Relaxed surfaces of HfTi2N4 (Cmcm)

Miller indices refer to the conventional cell with roughly a = 3.0 Å, b = 9.8 Å, c = 10.0 Å. A slab's termination, or an adsorbate's site, needn't be the most stable one. Unless it was free, the lattice is the bulk crystal's, which may come from another functional.

A (001) slab (8 Hf, 32 N and 16 Ti atoms), relaxed in r2SCAN:
56
Lattice="2.9625 0 0 0 9.7452 0 0 0 34.9397" pbc="T T F"
N 1.481 0.305 7.457
Hf 0 8.804 7.939
N 1.481 7.256 8.63
N 0 2.635 8.848
Ti 1.481 1.472 9.043
Ti 0 6.192 9.513
N 0 9.631 9.864
N 1.481 4.919 10.135
Ti 0 3.523 10.547
Ti 1.481 8.596 10.779
N 1.481 2.197 11.128
N 0 7.144 11.146
Hf 0 1.226 12.472
N 0 4.442 12.521
Hf 1.481 5.918 12.461
N 1.481 9.397 12.453
N 1.481 2.256 13.799
N 0 7.122 13.777
Ti 0 3.607 14.272
Ti 1.481 8.421 14.291
N 1.481 4.868 15
N 0 9.73 14.977
Ti 1.481 1.273 15.675
Ti 0 6.141 15.691
N 1.481 7.494 16.145
N 0 2.601 16.172
N 1.481 0.39 17.475
Hf 1.481 3.74 17.463
N 0 5.262 17.465
Hf 0 8.613 17.477
N 0 2.622 18.794
N 1.481 7.474 18.768
Ti 1.481 1.268 19.248
Ti 0 6.146 19.265
N 0 9.741 19.94
N 1.481 4.858 19.963
Ti 0 3.549 20.648
Ti 1.481 8.48 20.668
N 0 7.129 21.141
N 1.481 2.25 21.162
N 1.481 9.315 22.419
Hf 0 1.046 22.478
N 0 4.524 22.487
Hf 1.481 6.099 22.468
N 1.481 2.271 23.794
N 0 7.07 23.812
Ti 0 3.723 24.161
Ti 1.481 8.396 24.393
N 0 0.047 24.805
N 1.481 4.759 25.076
Ti 1.481 1.319 25.427
Ti 0 6.345 25.897
N 1.481 7.508 26.091
N 0 2.384 26.31
Hf 1.481 3.931 27
N 0 5.177 27.483

A (001) slab (4 Hf, 16 N and 8 Ti atoms), relaxed in r2SCAN with the first 14 atoms held:
28
Lattice="2.9625 0 0 1.4812 4.8726 0 0 0 33.6299" pbc="T T F"
N 2.962 2.619 12.485
Ti 1.481 1.282 12.963
N 0 0 13.668
Ti 2.962 3.59 14.372
N 1.481 2.253 14.85
Hf 2.962 1.128 16.16
N 2.962 4.478 16.16
N 1.481 2.253 17.47
Ti 2.962 3.59 17.948
N 0 0 18.652
Ti 1.481 1.282 19.357
N 2.962 2.619 19.835
N 1.481 0.395 21.145
Hf 1.481 3.745 21.145
N 1.481 2.344 7.647
Ti 2.962 3.426 8.156
N 1.481 4.824 8.802
Ti 1.481 1.214 9.285
N 2.962 2.619 9.894
N 1.481 0.408 11.213
Hf 1.481 3.756 11.151
N 2.962 2.66 22.468
Ti 1.481 1.287 22.857
N 2.962 0.043 23.714
Ti 2.962 3.556 24.394
N 1.481 2.256 24.881
Hf 2.962 0.885 25.675
N 2.962 4.462 26.105

A (023) slab (16 Hf, 64 N and 32 Ti atoms), relaxed in r2SCAN:
112
Lattice="5.925 0 0 1.4812 17.6941 0 0 0 25.9821" pbc="T T F"
N 1.501 14.554 7.776
N 2.958 17.342 7.799
N 5.939 17.331 7.802
N 2.961 2.363 8.044
N 5.927 2.383 8.006
N 2.962 5.294 8.39
N 5.93 5.304 8.388
Ti 2.972 0.532 8.634
Ti 5.926 0.601 8.617
Ti 2.862 15.692 8.683
Ti 6.064 15.653 8.661
Hf 1.484 3.531 8.804
Hf 4.44 3.518 8.804
Ti 1.482 6.524 8.805
Ti 4.445 6.492 8.796
N 2.971 8.107 8.827
N 5.928 8.111 8.823
Hf 1.488 12.827 8.903
N 2.936 10.927 9.008
N 5.965 10.926 9.041
Ti 4.449 9.363 9.131
Ti 1.49 9.488 9.138
Hf 4.454 12.332 9.466
N 3.022 13.808 9.837
N 5.87 13.807 9.805
N 1.493 16.376 9.871
N 4.44 16.359 9.863
N 1.476 1.17 10.284
N 4.446 1.158 10.278
N 2.96 3.738 10.581
N 5.925 3.737 10.578
N 1.48 6.337 10.706
N 4.447 6.325 10.71
N 1.487 9.301 11.068
N 4.448 9.257 11.071
Ti 2.952 1.89 11.378
Ti 5.923 1.882 11.382
N 4.443 12.046 11.509
Hf 5.902 16.635 11.47
Hf 2.969 7.552 11.628
Hf 5.92 7.564 11.627
Ti 5.966 10.649 11.642
Hf 2.973 16.592 11.559
Ti 1.481 4.52 11.721
Ti 4.447 4.518 11.719
Ti 2.947 10.628 11.657
N 1.494 12.072 11.655
Ti 2.907 13.566 11.743
Ti 5.941 13.627 11.795
N 1.467 14.931 12.1
N 4.467 14.944 12.134
N 2.973 0.101 12.515
N 5.91 0.098 12.507
N 1.483 2.726 12.709
N 4.443 2.734 12.706
N 2.96 5.248 12.988
N 5.927 5.236 12.994
N 1.479 7.758 13.273
N 4.445 7.75 13.276
N 2.978 10.386 13.475
N 5.915 10.383 13.467
N 5.902 13.235 13.848
N 2.976 13.247 13.883
Ti 1.537 14.613 14.239
Ti 4.428 14.551 14.187
Ti 1.482 5.964 14.261
Ti 4.441 5.966 14.263
N 2.95 16.106 14.327
Ti 4.403 17.53 14.34
Ti 1.497 17.551 14.325
Hf 2.967 2.92 14.355
Hf 5.918 2.932 14.354
Hf 1.47 11.587 14.423
Hf 4.467 11.544 14.512
N 5.926 16.132 14.473
Ti 2.964 8.603 14.6
Ti 5.935 8.595 14.604
N 1.476 1.183 14.915
N 4.44 1.227 14.911
N 1.482 4.148 15.276
N 4.44 4.159 15.272
N 2.963 6.747 15.405
N 5.927 6.747 15.401
N 1.486 9.314 15.698
N 4.442 9.327 15.704
N 2.951 11.802 16.111
N 5.929 11.819 16.119
N 1.421 14.37 16.145
N 4.499 14.371 16.177
Hf 5.914 15.846 16.516
Ti 1.472 0.996 16.844
Ti 4.439 1.121 16.851
N 4.404 17.253 16.941
N 1.508 17.251 16.974
Hf 2.956 15.351 17.079
N 2.96 2.373 17.159
N 5.917 2.377 17.155
Ti 1.481 3.961 17.177
Ti 4.443 3.992 17.186
Hf 1.478 6.953 17.178
Hf 4.447 6.967 17.178
Ti 5.916 9.952 17.348
Ti 1.582 12.487 17.299
Ti 4.305 12.525 17.321
Ti 2.961 9.884 17.365
N 2.958 5.181 17.595
N 5.925 5.19 17.593
N 5.926 8.122 17.939
N 2.96 8.101 17.976
N 1.486 10.836 18.183
N 4.429 10.847 18.18
N 2.942 13.624 18.206

A (130) slab (10 Hf, 40 N and 20 Ti atoms), relaxed in r2SCAN:
70
Lattice="6.5946 0 0 0 9.9699 0 0 0 25.4125" pbc="T T F"
N 3.956 7.477 7.39
Hf 1.879 7.477 7.817
N 6.573 6.146 8.007
N 6.573 8.809 8.007
Ti 4.5 5.78 8.182
Ti 4.5 9.174 8.182
N 2.575 5.236 8.38
N 2.575 9.719 8.38
Ti 0.551 0.567 8.64
Ti 0.551 4.418 8.64
N 5.223 1.087 8.765
N 5.223 3.898 8.765
N 1.496 2.492 8.898
Hf 3.618 2.492 9.106
N 1.886 7.477 9.817
Hf 6.342 7.477 9.761
N 4.527 6.19 10.114
N 4.527 8.765 10.114
Ti 2.571 5.667 10.262
Ti 2.571 9.288 10.262
N 0.619 0.086 10.51
N 0.619 4.899 10.51
Ti 5.246 0.685 10.783
Ti 5.246 4.3 10.783
N 3.283 1.207 10.911
N 3.283 3.778 10.911
Hf 1.419 2.492 11.109
N 5.9 2.492 11.298
N 6.482 7.477 11.887
Hf 4.338 7.477 11.997
N 2.538 6.165 12.345
N 2.538 8.79 12.345
Ti 0.605 5.724 12.501
Ti 0.605 9.231 12.501
N 5.204 0 12.706
N 5.204 4.985 12.706
Ti 3.209 0.739 12.911
Ti 3.209 4.246 12.911
N 1.276 1.18 13.068
N 1.276 3.805 13.068
Hf 6.07 2.492 13.416
N 3.927 2.492 13.525
N 4.509 7.477 14.115
Hf 2.395 7.477 14.303
N 0.531 6.192 14.502
N 0.531 8.763 14.502
Ti 5.163 5.67 14.629
Ti 5.163 9.285 14.629
N 3.195 5.071 14.902
N 3.195 9.884 14.902
Ti 1.243 0.682 15.151
Ti 1.243 4.303 15.151
N 5.882 1.205 15.298
N 5.882 3.78 15.298
N 1.928 2.492 15.595
Hf 4.067 2.492 15.651
Hf 0.195 7.477 16.307
N 2.318 7.477 16.515
N 5.185 6.071 16.648
N 5.185 8.883 16.648
Ti 3.263 5.552 16.773
Ti 3.263 9.403 16.773
N 1.239 0.251 17.033
N 1.239 4.734 17.033
Ti 5.908 0.795 17.231
Ti 5.908 4.19 17.231
N 3.835 1.161 17.405
N 3.835 3.824 17.405
Hf 1.935 2.492 17.595
N 6.453 2.492 18.022

A (011) slab (6 Hf, 24 N and 12 Ti atoms), relaxed in r2SCAN:
42
Lattice="2.9625 0 0 0 13.9416 0 0 0 26.0182" pbc="T T F"
N 0 1.317 7.541
Ti 0 13.561 8.395
N 0 4.139 8.466
N 0 11.7 8.528
Hf 1.481 2.366 8.569
Ti 1.481 5.309 9.1
N 0 6.773 9.564
N 1.481 13.882 9.613
Hf 1.481 11.268 9.98
Ti 1.481 8.152 10.092
N 0 9.512 10.196
N 0 2.238 10.38
N 1.481 4.729 10.927
Ti 0 0.249 11.119
N 0 12.228 11.437
Ti 1.481 2.843 11.611
Hf 0 5.853 11.935
N 1.481 7.593 11.928
N 1.481 0.795 12.331
Ti 0 8.835 12.821
N 0 3.247 13.009
N 1.481 10.218 13.009
Ti 0 11.601 13.197
N 1.481 5.699 13.687
Hf 0 0.641 14.083
N 1.481 12.843 14.091
Ti 1.481 3.651 14.407
N 0 8.208 14.581
Ti 0 6.245 14.899
N 1.481 1.765 15.091
N 0 4.256 15.638
N 0 10.924 15.823
Ti 1.481 12.284 15.926
Hf 1.481 9.168 16.039
N 1.481 6.554 16.405
N 0 13.663 16.455
Ti 1.481 1.185 16.918
Hf 1.481 4.129 17.449
N 0 8.735 17.49
N 0 2.355 17.552
Ti 0 6.875 17.624
N 0 5.178 18.477
